Relaxed structures from a DFT study of these cases:
- Sn on In's site near the interface of amorphous HfO2 on amorphous In2O3
- Sn on In's site with added H near the interface of amorphous HfO2 on amorphous In2O3

They can include metastable forms and reference structures, such as a clean host or a free molecule. Learned potentials proposed many of the starting structures, and made any amorphous part.

A periodic cell (HHf40In52O158, net moment 1 μB), relaxed in r2SCAN:
251
Lattice="11 0 0 0 11 0 0 0 26.2338" pbc="T T T"
O 9.528 7.141 0.238
Hf 7.721 8.145 0.204
O 5.845 9.47 0.24
Hf 5.6 5.482 0.326
O 0.004 4.585 0.413
In 1.824 5.706 0.549
O 3.911 6.453 0.506
In 9.842 0.245 0.618
O 1.072 0.838 0.56
O 7.739 0.876 0.731
O 2.73 3.689 0.985
O 2.796 9.682 1.097
In 5.739 0.347 1.382
In 0.775 2.92 1.417
In 4.32 8.296 1.396
O 3.79 1.277 1.584
O 6.521 7.18 1.628
O 8.68 9.331 1.655
O 9.913 1.995 1.876
In 10.737 8.332 1.887
In 7.94 2.878 2.044
O 5.592 4.605 2.102
O 1.525 7.253 2.052
In 2.134 0.151 2.443
O 6.111 2.022 2.628
In 4.198 3.068 2.699
O 1.043 4.766 2.908
O 8.278 4.742 3.013
O 0.208 10.187 3.06
O 5.636 10.161 3.207
O 1.383 1.952 3.284
In 7.496 9.175 3.322
In 6.514 5.934 3.445
O 4.268 7.489 3.367
In 10.172 5.333 3.622
O 10.072 7.462 3.745
In 2.374 6.428 3.755
In 10.293 1.41 3.899
O 8.258 1.992 4.081
O 3.519 4.502 4.189
O 7.173 7.571 4.5
O 2.692 10.538 4.484
In 6.358 0.938 4.553
O 4.359 1.972 4.64
O 10.437 3.412 4.734
In 1.585 3.592 4.668
In 4.253 9.028 4.828
O 7.917 10.415 4.933
In 0.813 9.576 5.032
O 2.257 8.014 5.28
O 6.456 4.982 5.398
In 8.334 3.572 5.517
O 1.294 5.562 5.59
In 8.985 7.537 5.624
O 10.722 0.459 5.685
O 9.268 5.503 5.706
In 4.838 3.676 5.808
In 3.207 0.844 6.123
O 5.109 10.649 6.149
O 6.709 2.368 6.215
O 1.848 2.555 6.457
O 10.421 8.88 6.516
O 4.65 7.852 6.601
In 9.005 10.545 6.664
In 2.719 6.627 6.903
In 10.784 4.965 7.066
In 6.085 6.309 7.117
O 7.638 7.872 7.194
O 4.247 5.136 7.252
O 9.645 3.117 7.405
In 0.325 1.587 7.519
O 4.218 2.29 7.462
O 1.869 10.85 7.586
In 5.748 9.3 7.839
In 6.016 1.33 7.859
O 7.416 10.736 8.086
O 1.635 5.075 8.169
O 10.116 0.122 8.405
O 10.236 6.541 8.38
In 2.979 3.571 8.534
O 7.34 5.153 8.59
O 1.915 7.728 8.596
In 0.348 9.276 8.564
O 4.714 10.91 8.992
In 8.326 7.154 9.085
O 5.938 7.621 9.085
In 8.668 3.437 9.317
H 2.608 7.916 9.263
O 1.508 2.137 9.363
In 2.673 0.32 9.564
O 6.618 2.393 9.577
O 9.575 8.87 9.707
In 0.723 5.921 9.829
O 10.457 4.256 9.925
In 8.62 10.8 10.005
In 6.028 4.515 10.144
O 4.037 4.181 10.189
O 1.407 9.888 10.366
O 9.294 1.791 10.646
In 5.581 0.827 10.825
O 6.656 10.003 10.862
In 0.321 2.792 11.106
O 3.486 7.459 11.095
In 5.654 8.019 11.123
O 7.918 7.302 11.169
O 3.602 1.081 11.315
O 7.807 4.281 11.298
O 1.645 4.738 11.54
O 0.447 7.144 11.462
O 5.695 5.931 11.708
In 9.676 8.269 11.82
In 3.635 5.437 11.944
In 1.956 8.612 11.924
O 9.004 10.282 12.073
In 8.253 2.606 12.428
O 6.685 1.225 12.496
In 7.633 5.883 12.738
O 1.006 1.631 12.792
O 10.209 3.676 12.853
In 3.071 2.208 12.985
In 0.201 5.502 12.996
O 4.42 3.723 13.12
O 5.813 8.647 13.165
In 7.117 10.273 13.173
O 0.209 9.035 13.303
O 9.475 6.799 13.424
O 3.137 9.08 13.554
In 10.263 10.859 13.604
O 9.244 1.611 14.028
O 3.937 6.128 14.13
O 7.189 3.516 14.179
O 1.53 4.037 14.258
O 3.658 1.027 14.593
Hf 0.134 2.665 14.581
O 6.661 6.057 14.573
O 8.801 9.398 14.644
Hf 4.537 8.11 14.725
Hf 5.381 4.335 14.803
O 0.771 6.484 14.772
In 2.244 10.461 14.803
O 6.884 0.366 15.135
O 0.496 0.56 15.171
Hf 10.451 8.021 15.163
Hf 2.426 5.539 15.527
Hf 7.929 2.23 15.62
O 9.678 3.65 15.648
O 1.204 8.875 15.72
O 6.229 8.477 15.807
O 3.581 3.884 15.921
O 3.867 9.775 16.072
Hf 4.923 0.645 16.193
O 5.889 2.625 16.257
O 9.203 6.545 16.257
O 3.364 7.213 16.339
Hf 7.138 6.852 16.456
Hf 8.059 10.083 16.488
O 9.135 0.834 16.58
O 0.901 2.478 16.592
O 5.69 5.375 16.71
O 10.021 9.34 16.886
Hf 9.389 4.75 17.283
Hf 0.095 0.807 17.407
O 1.743 5.089 17.375
Hf 2.28 8.557 17.38
O 8.035 3.244 17.479
O 6.247 10.747 17.482
O 3.651 1.19 17.62
Hf 2.567 3.155 17.647
O 7.815 8.383 17.765
O 1.501 10.439 17.887
Hf 6.237 4.004 18.005
O 0.666 7.509 18.109
O 7.646 5.63 18.243
O 4.397 3.459 18.552
O 10.608 4.476 18.779
Hf 9.927 8.636 18.815
O 8.488 10.394 18.803
O 1.492 1.704 18.948
O 10.072 1.591 19.032
Hf 6.572 9.691 19.124
O 3.174 9.072 19.191
Hf 2.924 0.179 19.373
Hf 1.209 5.852 19.36
O 5.831 7.855 19.359
O 2.13 3.919 19.634
O 3.146 6.299 19.562
O 9.059 7.206 19.89
O 4.965 10.736 19.91
Hf 0.236 2.955 20.133
O 6.132 4.48 20.08
Hf 7.144 6.415 20.208
O 10.503 9.924 20.242
Hf 8.945 0.612 20.421
Hf 4.092 3.682 20.525
Hf 4.029 7.695 20.502
O 7.207 1.808 20.582
O 0.503 7.443 20.628
O 3.666 1.718 20.778
O 7.196 10.249 21.047
O 0.286 4.929 21.177
O 1.928 10.769 21.203
O 9.583 2.501 21.337
O 8.432 5.143 21.276
Hf 5.631 0.786 21.536
O 5.483 6.67 21.495
Hf 0.853 9.114 21.722
Hf 7.454 3.497 21.824
Hf 9.903 6.541 21.829
O 1.093 2.486 21.987
O 3.198 4.734 21.977
O 7.805 7.601 21.981
O 2.786 8.081 22.032
O 5.376 2.858 22.144
O 9.331 0.134 22.366
O 10.018 8.535 22.626
O 4.259 10.933 22.721
Hf 2.475 1.075 22.818
Hf 8.053 9.567 22.876
Hf 1.321 4.457 23.017
O 6.464 4.793 23.183
O 0.66 6.473 23.194
Hf 10.234 1.8 23.282
Hf 6.492 6.813 23.368
O 6.788 0.328 23.501
O 8.209 2.775 23.502
Hf 4.446 4.408 23.612
O 6.166 8.842 23.62
O 0.817 0.611 23.815
O 3 2.831 23.809
O 1.164 9.051 23.807
O 9.221 6.287 23.877
O 4.566 6.447 23.947
O 10.754 3.672 24.002
Hf 2.633 7.322 23.994
O 2.505 5.237 24.503
Hf 5.039 10.311 24.526
Hf 10.482 7.881 24.67
O 8.589 9.018 24.787
O 3.148 0.438 24.856
O 3.535 8.921 24.899
O 9.367 1.129 25.012
Hf 7.442 1.784 25.103
In 9.413 4.783 25.344
O 6.902 6.559 25.401
O 4.996 3.888 25.498
O 5.497 1.133 25.574
O 1.29 7.382 25.591
Hf 1.791 10.098 25.551
In 3.555 2.248 25.873
O 7.846 3.612 26.18
O 10.882 9.498 26.229

A periodic cell (HHf40In52O158, net moment 1 μB), relaxed in r2SCAN:
251
Lattice="11 0 0 0 11 0 0 0 26.2338" pbc="T T T"
O 9.527 7.136 0.236
Hf 7.719 8.14 0.194
O 5.842 9.463 0.245
Hf 5.607 5.473 0.322
O 0.002 4.582 0.413
In 1.825 5.699 0.542
O 3.915 6.444 0.5
In 9.846 0.243 0.617
O 1.073 0.832 0.566
O 7.739 0.876 0.729
O 2.727 3.684 0.992
O 2.79 9.665 1.101
In 5.739 0.345 1.383
In 0.771 2.924 1.44
In 4.32 8.286 1.389
O 3.787 1.269 1.583
O 6.536 7.162 1.618
O 8.684 9.343 1.631
O 9.918 1.986 1.888
In 10.734 8.317 1.875
In 7.944 2.867 2.044
O 5.579 4.611 2.106
O 1.515 7.225 2.068
In 2.131 0.144 2.438
O 6.113 2.024 2.617
In 4.191 3.072 2.687
O 1.014 4.734 2.92
O 8.24 4.696 3.12
O 0.205 10.176 3.067
O 5.657 10.161 3.211
O 1.385 1.94 3.304
In 7.532 9.189 3.311
O 4.288 7.458 3.361
In 6.461 5.962 3.452
In 10.164 5.34 3.636
O 9.987 7.459 3.704
In 2.375 6.409 3.771
In 10.3 1.389 3.918
O 8.265 1.956 4.072
O 3.487 4.498 4.194
In 6.379 0.935 4.548
O 7.103 7.615 4.499
O 2.72 10.512 4.462
O 4.381 2.006 4.606
In 1.557 3.584 4.701
O 10.418 3.394 4.766
In 4.298 9.01 4.816
O 7.954 10.403 4.938
In 0.817 9.547 5.02
O 2.27 8.007 5.263
In 8.289 3.608 5.441
O 6.415 5.039 5.413
O 1.244 5.563 5.582
In 8.911 7.544 5.612
O 10.761 0.444 5.717
O 9.236 5.52 5.699
In 4.825 3.715 5.802
In 3.262 0.87 6.028
O 5.155 10.691 6.137
O 6.698 2.405 6.186
O 1.815 2.415 6.437
O 10.387 8.837 6.466
O 4.622 7.928 6.648
In 9.036 10.518 6.675
In 2.635 6.659 6.967
In 10.723 5.014 7.082
In 6.017 6.335 7.152
O 7.591 7.891 7.207
O 4.194 5.168 7.251
O 4.218 2.31 7.417
O 9.581 3.143 7.409
In 0.187 1.692 7.523
H 2.664 9.691 7.515
O 2.159 10.522 7.499
In 6.02 1.35 7.832
In 5.784 9.316 7.875
O 1.579 4.952 8.13
O 7.451 10.777 8.096
O 10.232 0.036 8.395
O 10.147 6.546 8.418
In 2.976 3.531 8.539
O 7.29 5.149 8.602
O 1.765 7.652 8.563
In 0.243 9.037 8.608
O 4.696 10.928 8.979
In 8.239 7.139 9.125
O 5.939 7.619 9.122
O 1.506 2.03 9.297
In 8.668 3.486 9.341
In 2.652 0.252 9.643
O 6.607 2.383 9.572
O 9.472 8.856 9.734
In 0.802 5.978 9.775
O 10.503 4.263 9.89
In 8.639 10.813 10.009
O 4.02 4.12 10.204
In 6.009 4.474 10.164
O 1.326 9.873 10.378
O 9.308 1.794 10.612
In 5.583 0.817 10.81
O 6.638 9.987 10.861
In 0.339 2.808 11.091
O 7.885 7.284 11.223
In 5.638 7.977 11.171
O 3.607 1.045 11.341
O 7.825 4.261 11.285
O 3.528 7.394 11.259
O 1.648 4.728 11.522
O 0.415 7.131 11.451
O 5.707 5.865 11.736
In 9.649 8.255 11.846
In 1.956 8.574 11.886
In 3.637 5.39 11.978
O 8.993 10.284 12.08
In 8.266 2.586 12.419
O 6.688 1.224 12.482
O 1.009 1.638 12.771
O 10.209 3.671 12.842
In 7.643 5.835 12.765
In 3.066 2.188 12.999
In 0.206 5.498 12.972
O 4.422 3.69 13.136
O 5.808 8.644 13.194
In 7.1 10.271 13.164
O 0.191 9.01 13.308
O 9.476 6.772 13.441
O 3.113 9.058 13.554
In 10.244 10.83 13.626
O 9.246 1.602 14.023
O 7.193 3.515 14.166
O 1.535 4.026 14.25
O 3.97 6.088 14.175
O 3.652 1.008 14.6
Hf 0.134 2.659 14.571
O 6.683 6.038 14.598
O 8.788 9.376 14.65
Hf 4.519 8.1 14.733
Hf 5.376 4.331 14.815
O 0.779 6.47 14.761
In 2.234 10.441 14.793
O 6.879 0.358 15.13
O 0.497 0.557 15.159
Hf 10.449 7.997 15.162
Hf 2.422 5.524 15.534
Hf 7.925 2.227 15.611
O 9.679 3.643 15.642
O 1.192 8.864 15.725
O 6.204 8.458 15.831
O 3.574 3.865 15.93
O 3.853 9.765 16.079
Hf 4.915 0.633 16.193
O 5.888 2.618 16.252
O 9.206 6.54 16.272
O 3.343 7.204 16.347
Hf 7.13 6.842 16.466
Hf 8.055 10.079 16.487
O 9.129 0.83 16.572
O 0.897 2.467 16.59
O 5.679 5.366 16.726
O 10.02 9.35 16.888
Hf 9.391 4.74 17.28
Hf 0.088 0.798 17.403
O 1.733 5.076 17.379
Hf 2.269 8.552 17.383
O 8.032 3.237 17.47
O 6.243 10.738 17.48
O 3.65 1.181 17.624
Hf 2.562 3.142 17.649
O 7.821 8.378 17.77
O 1.497 10.435 17.889
Hf 6.235 3.992 18.01
O 0.656 7.501 18.114
O 7.645 5.618 18.248
O 4.394 3.447 18.556
O 10.603 4.466 18.785
Hf 9.917 8.63 18.808
O 8.479 10.394 18.804
O 10.068 1.583 19.032
O 1.487 1.696 18.951
Hf 6.567 9.685 19.123
O 3.166 9.064 19.196
Hf 2.918 0.171 19.373
Hf 1.204 5.843 19.362
O 5.83 7.847 19.357
O 2.126 3.91 19.64
O 3.143 6.287 19.564
O 9.061 7.194 19.892
O 4.96 10.729 19.909
Hf 0.232 2.946 20.134
O 6.129 4.471 20.084
Hf 7.145 6.407 20.205
O 10.497 9.912 20.24
Hf 8.941 0.605 20.421
Hf 4.087 3.675 20.526
Hf 4.026 7.685 20.5
O 7.203 1.802 20.584
O 0.509 7.43 20.636
O 3.663 1.711 20.782
O 7.19 10.244 21.049
O 0.282 4.919 21.183
O 1.924 10.763 21.205
O 9.579 2.494 21.339
O 8.428 5.136 21.28
Hf 5.626 0.78 21.535
O 5.481 6.661 21.493
Hf 0.851 9.105 21.719
Hf 7.45 3.491 21.826
Hf 9.903 6.532 21.828
O 1.089 2.477 21.991
O 3.195 4.728 21.982
O 7.803 7.597 21.979
O 2.788 8.074 22.034
O 5.372 2.852 22.148
O 9.33 0.126 22.367
O 10.018 8.527 22.624
O 4.258 10.926 22.722
Hf 2.472 1.066 22.819
Hf 8.054 9.56 22.874
Hf 1.319 4.449 23.02
O 6.461 4.785 23.186
O 0.661 6.466 23.201
Hf 10.233 1.793 23.282
Hf 6.488 6.806 23.362
O 6.789 0.324 23.506
O 8.208 2.776 23.508
Hf 4.444 4.398 23.614
O 6.168 8.836 23.626
O 0.814 0.603 23.819
O 2.996 2.823 23.813
O 1.165 9.044 23.804
O 9.222 6.28 23.876
O 4.563 6.439 23.944
O 10.753 3.664 24.004
Hf 2.634 7.314 23.992
O 2.502 5.23 24.509
Hf 5.038 10.306 24.527
Hf 10.484 7.874 24.666
O 8.595 9.014 24.783
O 3.145 0.428 24.858
O 3.537 8.912 24.901
O 9.365 1.127 25.013
Hf 7.438 1.778 25.102
In 9.414 4.773 25.339
O 6.901 6.555 25.393
O 4.994 3.877 25.501
O 5.494 1.126 25.575
O 1.293 7.384 25.596
Hf 1.792 10.084 25.551
In 3.546 2.239 25.874
O 7.842 3.617 26.192
O 10.883 9.492 26.229

A periodic cell (HHf40In52O158, net moment 1 μB), relaxed in r2SCAN:
251
Lattice="11 0 0 0 11 0 0 0 26.2338" pbc="T T T"
O 9.532 7.142 0.244
Hf 7.723 8.142 0.198
Hf 5.605 5.478 0.323
O 5.846 9.468 0.251
O 0.005 4.583 0.412
In 1.826 5.7 0.544
O 3.914 6.451 0.504
In 9.85 0.245 0.625
O 1.075 0.837 0.57
O 7.743 0.878 0.736
O 2.728 3.687 0.995
O 2.792 9.669 1.106
In 5.74 0.35 1.388
In 0.772 2.927 1.442
In 4.322 8.29 1.395
O 3.789 1.274 1.587
O 6.533 7.168 1.621
O 8.684 9.345 1.637
O 9.918 1.991 1.895
In 10.734 8.318 1.876
In 7.944 2.871 2.047
O 5.58 4.615 2.107
O 1.516 7.227 2.07
In 2.131 0.149 2.441
O 6.114 2.027 2.625
In 4.193 3.076 2.69
O 1.011 4.737 2.922
O 8.241 4.703 3.116
O 0.203 10.181 3.063
O 5.65 10.167 3.219
O 1.384 1.945 3.309
In 7.525 9.196 3.314
O 4.286 7.465 3.369
In 6.463 5.965 3.453
In 10.163 5.345 3.64
O 10.002 7.467 3.717
In 2.374 6.413 3.774
In 10.299 1.401 3.924
O 8.262 1.967 4.083
O 3.488 4.501 4.195
O 7.109 7.617 4.499
O 2.711 10.52 4.472
In 6.374 0.942 4.561
O 4.38 2.009 4.615
In 1.559 3.59 4.703
O 10.419 3.402 4.78
In 4.289 9.017 4.824
O 7.944 10.411 4.942
In 0.805 9.546 5.014
O 2.264 8.014 5.265
O 6.413 5.041 5.417
In 8.283 3.613 5.454
O 1.246 5.57 5.583
In 8.912 7.55 5.618
O 10.756 0.45 5.719
O 9.23 5.525 5.699
In 4.823 3.718 5.808
In 3.256 0.875 6.039
O 6.694 2.405 6.206
O 5.14 10.692 6.154
O 1.813 2.425 6.442
O 10.382 8.85 6.471
O 4.614 7.933 6.656
In 9.027 10.527 6.677
In 2.631 6.673 6.97
In 10.72 5.016 7.075
O 4.187 5.176 7.249
In 6.011 6.342 7.157
O 7.584 7.896 7.207
O 4.212 2.317 7.428
O 9.577 3.149 7.418
In 0.183 1.699 7.523
H 2.659 9.713 7.549
O 2.151 10.542 7.532
In 6.01 1.362 7.863
In 5.77 9.328 7.886
O 1.573 4.966 8.131
O 7.44 10.784 8.095
O 10.221 0.051 8.399
O 10.141 6.551 8.405
In 2.974 3.549 8.541
O 7.285 5.154 8.606
O 1.76 7.672 8.567
In 0.249 9.072 8.614
O 4.688 10.944 9.019
In 8.24 7.148 9.121
O 5.938 7.632 9.128
O 1.496 2.051 9.303
In 8.662 3.491 9.349
O 6.603 2.385 9.603
In 2.648 0.284 9.679
O 9.475 8.864 9.73
In 0.79 5.997 9.766
O 10.485 4.292 9.903
In 8.616 10.817 10.008
O 4.019 4.155 10.195
In 6.011 4.481 10.175
O 1.317 9.901 10.41
O 9.312 1.797 10.622
In 5.568 0.821 10.867
O 6.65 10.001 10.868
In 0.333 2.829 11.079
O 7.89 7.294 11.22
In 5.652 7.996 11.18
O 7.828 4.265 11.295
O 3.539 7.406 11.264
O 3.586 1.108 11.378
O 0.425 7.14 11.449
O 1.649 4.724 11.521
O 5.714 5.88 11.738
In 9.655 8.259 11.843
In 1.969 8.577 11.893
In 3.644 5.399 11.977
O 9.02 10.29 12.072
In 8.268 2.591 12.433
O 6.715 1.207 12.509
O 0.945 1.573 12.743
In 7.647 5.846 12.763
O 10.223 3.669 12.851
In 0.203 5.5 12.956
In 3.022 2.24 13.06
O 4.444 3.697 13.13
O 5.82 8.663 13.204
In 7.166 10.261 13.209
O 0.197 9.032 13.297
O 9.484 6.777 13.428
In 10.449 10.968 13.382
O 3.117 9.073 13.562
O 9.259 1.582 14.022
O 7.207 3.525 14.17
O 1.591 3.939 14.215
O 3.967 6.089 14.168
O 3.643 1.021 14.617
Hf 0.117 2.659 14.605
O 6.686 6.049 14.592
O 0.775 6.441 14.744
Hf 4.524 8.099 14.729
O 8.757 9.32 14.67
Hf 5.387 4.336 14.815
In 2.244 10.438 14.831
O 6.89 0.366 15.143
O 0.499 0.555 15.148
Hf 10.439 8.032 15.14
Hf 2.424 5.52 15.528
Hf 7.931 2.226 15.611
O 9.687 3.661 15.642
O 1.2 8.838 15.722
O 3.584 3.87 15.932
O 6.177 8.449 15.855
O 3.862 9.763 16.089
Hf 4.926 0.634 16.198
O 5.896 2.621 16.252
O 9.226 6.553 16.271
O 3.34 7.191 16.341
Hf 7.143 6.853 16.458
Hf 8.081 10.089 16.479
O 9.134 0.851 16.587
O 0.89 2.461 16.603
O 5.693 5.373 16.721
O 10.051 9.395 16.896
Hf 9.399 4.756 17.286
Hf 0.086 0.776 17.403
O 1.73 5.071 17.372
Hf 2.274 8.537 17.389
O 8.04 3.25 17.465
O 6.255 10.74 17.481
O 3.664 1.187 17.63
Hf 2.568 3.138 17.651
O 7.846 8.388 17.76
O 1.525 10.433 17.87
Hf 6.243 4 18.007
O 0.659 7.5 18.126
O 7.654 5.628 18.247
O 4.399 3.458 18.554
O 10.606 4.466 18.791
Hf 9.919 8.633 18.804
O 8.488 10.395 18.815
O 10.08 1.573 19.038
O 1.497 1.687 18.953
Hf 6.578 9.685 19.119
O 3.17 9.058 19.2
Hf 2.928 0.167 19.371
Hf 1.209 5.84 19.368
O 5.843 7.846 19.356
O 2.132 3.906 19.637
O 3.149 6.285 19.561
O 9.07 7.196 19.895
O 4.968 10.725 19.909
Hf 0.241 2.939 20.134
O 6.14 4.471 20.083
Hf 7.155 6.408 20.208
O 10.512 9.906 20.238
Hf 8.947 0.605 20.426
Hf 4.097 3.674 20.525
Hf 4.036 7.681 20.5
O 7.211 1.801 20.588
O 0.522 7.42 20.648
O 3.675 1.71 20.779
O 7.194 10.243 21.053
O 0.291 4.915 21.186
O 1.936 10.76 21.208
O 9.586 2.493 21.343
O 8.437 5.136 21.284
Hf 5.632 0.778 21.533
O 5.49 6.659 21.496
Hf 0.861 9.102 21.719
Hf 7.458 3.49 21.828
Hf 9.911 6.531 21.832
O 1.097 2.473 21.992
O 3.203 4.726 21.981
O 7.811 7.597 21.983
O 2.8 8.07 22.037
O 5.38 2.852 22.148
O 9.339 0.123 22.37
O 10.027 8.526 22.627
O 4.266 10.927 22.726
Hf 2.478 1.065 22.821
Hf 8.059 9.559 22.877
Hf 1.327 4.447 23.021
O 6.469 4.784 23.191
O 0.665 6.462 23.207
Hf 10.24 1.79 23.286
Hf 6.497 6.805 23.366
O 6.797 0.322 23.512
O 8.216 2.774 23.511
Hf 4.452 4.398 23.614
O 6.173 8.834 23.632
O 0.822 0.602 23.824
O 3.002 2.823 23.814
O 1.173 9.043 23.806
O 9.226 6.28 23.881
O 4.572 6.437 23.95
O 10.762 3.66 24.005
Hf 2.642 7.314 23.996
O 2.51 5.23 24.51
Hf 5.045 10.307 24.531
Hf 10.489 7.874 24.67
O 8.6 9.012 24.786
O 3.152 0.429 24.862
O 3.543 8.913 24.906
O 9.372 1.125 25.018
Hf 7.445 1.776 25.105
In 9.417 4.767 25.336
O 6.907 6.554 25.399
O 4.996 3.879 25.504
O 5.499 1.128 25.579
O 1.298 7.385 25.599
Hf 1.796 10.085 25.552
In 3.55 2.241 25.876
O 7.849 3.614 26.193
O 10.888 9.495 26.231

A periodic cell (HHf40In52O158, charge -1), relaxed in r2SCAN:
251
Lattice="11 0 0 0 11 0 0 0 26.2338" pbc="T T T"
O 9.525 7.128 0.223
Hf 7.716 8.141 0.203
O 5.851 9.471 0.216
Hf 5.576 5.499 0.32
O 0.011 4.58 0.394
O 3.894 6.476 0.496
In 9.847 0.241 0.624
O 1.07 0.833 0.55
In 1.817 5.71 0.573
O 7.742 0.857 0.72
O 2.728 3.69 0.976
O 2.801 9.682 1.088
In 5.74 0.347 1.374
In 0.771 2.921 1.416
In 4.333 8.306 1.423
O 3.788 1.276 1.576
O 6.491 7.189 1.61
O 8.678 9.315 1.648
O 9.904 1.999 1.871
In 10.735 8.333 1.891
In 7.936 2.901 2.042
O 5.582 4.612 2.087
O 1.527 7.263 2.057
In 2.133 0.15 2.442
O 6.112 2.025 2.609
In 4.197 3.068 2.696
O 1.035 4.769 2.894
O 8.28 4.794 2.93
O 0.197 10.195 3.039
O 5.618 10.147 3.178
O 1.374 1.954 3.274
In 7.494 9.195 3.326
In 6.506 5.939 3.439
O 4.27 7.475 3.38
In 10.159 5.336 3.617
In 2.367 6.431 3.766
O 10.088 7.468 3.751
In 10.275 1.423 3.901
O 8.243 2.04 4.08
O 3.515 4.497 4.183
O 7.179 7.578 4.486
O 2.68 10.539 4.477
In 6.351 0.955 4.556
O 4.362 1.969 4.635
O 10.434 3.422 4.733
In 1.582 3.591 4.661
In 4.242 9.025 4.836
O 7.913 10.455 4.916
In 0.795 9.577 5.02
O 2.248 8.021 5.284
O 6.455 4.977 5.388
In 8.328 3.571 5.561
O 1.296 5.563 5.584
In 8.984 7.543 5.625
O 10.711 0.465 5.681
O 9.257 5.507 5.695
In 4.833 3.675 5.81
In 3.202 0.838 6.127
O 6.703 2.364 6.236
O 5.093 10.64 6.151
O 1.848 2.552 6.448
O 10.413 8.89 6.519
O 4.638 7.846 6.61
In 8.991 10.548 6.666
In 2.717 6.634 6.909
In 10.782 4.977 7.052
In 6.082 6.307 7.115
O 7.625 7.877 7.187
O 4.244 5.132 7.254
O 9.647 3.131 7.416
In 0.322 1.593 7.517
O 4.212 2.285 7.467
O 1.861 10.858 7.609
In 5.729 9.304 7.848
In 6.01 1.338 7.892
O 7.403 10.734 8.095
O 1.627 5.077 8.168
O 10.103 0.138 8.408
O 10.229 6.549 8.366
In 2.982 3.58 8.534
O 7.341 5.155 8.594
O 1.912 7.732 8.617
In 0.352 9.301 8.564
O 4.704 10.918 9.031
In 8.32 7.166 9.079
O 5.941 7.627 9.096
In 8.666 3.445 9.327
H 2.616 7.918 9.275
O 1.499 2.157 9.37
In 2.665 0.342 9.59
O 6.612 2.397 9.613
O 9.576 8.876 9.706
In 0.716 5.941 9.817
O 10.432 4.296 9.964
In 8.605 10.807 10
In 6.03 4.524 10.149
O 4.036 4.2 10.19
O 1.385 9.916 10.398
O 9.302 1.798 10.666
In 5.563 0.835 10.871
O 6.657 10.013 10.894
In 0.316 2.811 11.097
O 3.494 7.468 11.105
In 5.66 8.034 11.133
O 7.918 7.314 11.171
O 7.804 4.288 11.319
O 3.578 1.115 11.358
O 1.646 4.732 11.547
O 0.458 7.149 11.466
O 5.697 5.942 11.716
In 9.683 8.273 11.811
In 3.638 5.441 11.939
In 1.967 8.619 11.925
O 9.024 10.287 12.069
In 8.25 2.609 12.439
O 6.697 1.216 12.528
In 7.634 5.898 12.736
O 0.945 1.575 12.781
O 10.219 3.674 12.876
In 3.033 2.246 13.03
In 0.195 5.504 12.978
O 4.435 3.726 13.126
O 5.821 8.651 13.188
In 7.161 10.263 13.195
O 0.211 9.053 13.303
O 9.482 6.807 13.419
In 10.423 10.974 13.404
O 3.136 9.085 13.566
O 9.247 1.593 14.034
O 3.937 6.123 14.133
O 7.196 3.521 14.195
O 1.575 3.964 14.239
O 3.642 1.036 14.614
Hf 0.118 2.664 14.608
O 6.667 6.062 14.575
Hf 4.538 8.103 14.724
O 8.765 9.344 14.664
Hf 5.387 4.338 14.804
O 0.764 6.456 14.762
In 2.244 10.455 14.83
O 6.886 0.367 15.149
Hf 10.44 8.046 15.139
O 0.489 0.552 15.169
Hf 2.423 5.53 15.52
Hf 7.928 2.223 15.621
O 9.681 3.658 15.655
O 1.209 8.848 15.72
O 6.196 8.464 15.844
O 3.588 3.884 15.929
O 3.865 9.77 16.086
Hf 4.926 0.64 16.195
O 5.89 2.621 16.264
O 9.216 6.552 16.261
O 3.357 7.194 16.341
Hf 7.144 6.855 16.451
Hf 8.075 10.087 16.478
O 9.132 0.845 16.594
O 0.893 2.468 16.607
O 5.696 5.378 16.711
O 10.046 9.379 16.89
Hf 9.392 4.759 17.288
Hf 0.09 0.781 17.401
O 1.736 5.079 17.369
Hf 2.281 8.54 17.383
O 8.038 3.249 17.477
O 6.25 10.743 17.484
O 3.661 1.189 17.627
Hf 2.568 3.146 17.646
O 7.84 8.385 17.759
O 1.521 10.431 17.874
Hf 6.239 4.003 18.001
O 0.664 7.504 18.119
O 7.649 5.633 18.242
O 4.399 3.46 18.552
O 10.608 4.471 18.784
Hf 9.924 8.633 18.805
O 8.49 10.391 18.809
O 10.08 1.578 19.033
O 1.498 1.69 18.952
Hf 6.578 9.684 19.117
O 3.175 9.061 19.195
Hf 2.929 0.169 19.37
Hf 1.21 5.844 19.362
O 5.839 7.846 19.352
O 2.133 3.911 19.629
O 3.148 6.295 19.556
O 9.067 7.197 19.887
O 4.969 10.723 19.911
Hf 0.242 2.943 20.128
O 6.137 4.473 20.078
Hf 7.15 6.409 20.207
O 10.511 9.911 20.235
Hf 8.947 0.606 20.419
Hf 4.098 3.67 20.523
Hf 4.035 7.685 20.502
O 7.21 1.8 20.576
O 0.516 7.427 20.638
O 3.67 1.709 20.774
O 7.199 10.242 21.044
O 0.293 4.919 21.176
O 1.933 10.759 21.201
O 9.586 2.495 21.332
O 8.439 5.134 21.27
Hf 5.637 0.774 21.537
O 5.489 6.662 21.494
Hf 0.859 9.103 21.721
Hf 7.458 3.488 21.818
Hf 9.908 6.533 21.827
O 1.097 2.478 21.983
O 3.203 4.727 21.968
O 7.81 7.595 21.972
O 2.793 8.067 22.034
O 5.38 2.848 22.139
O 9.336 0.125 22.362
O 10.022 8.529 22.621
O 4.26 10.926 22.715
Hf 2.48 1.067 22.816
Hf 8.055 9.561 22.871
Hf 1.323 4.449 23.016
O 6.468 4.785 23.172
O 0.655 6.462 23.198
Hf 10.235 1.794 23.281
Hf 6.507 6.803 23.37
O 6.79 0.315 23.491
O 8.208 2.755 23.489
Hf 4.449 4.404 23.608
O 6.164 8.832 23.606
O 0.819 0.604 23.808
O 3.002 2.826 23.802
O 1.167 9.042 23.803
O 9.209 6.283 23.864
O 10.749 3.669 23.992
O 4.579 6.441 23.951
Hf 2.639 7.314 24
O 2.514 5.232 24.49
Hf 5.042 10.302 24.525
Hf 10.483 7.876 24.668
O 8.584 9.007 24.779
O 3.15 0.434 24.85
O 3.536 8.919 24.888
O 9.374 1.119 25.007
Hf 7.449 1.777 25.104
In 9.41 4.792 25.348
O 6.91 6.545 25.399
O 4.995 3.89 25.492
O 5.499 1.133 25.562
O 1.289 7.372 25.588
Hf 1.794 10.094 25.551
In 3.556 2.246 25.87
O 7.857 3.593 26.161
O 10.88 9.49 26.217
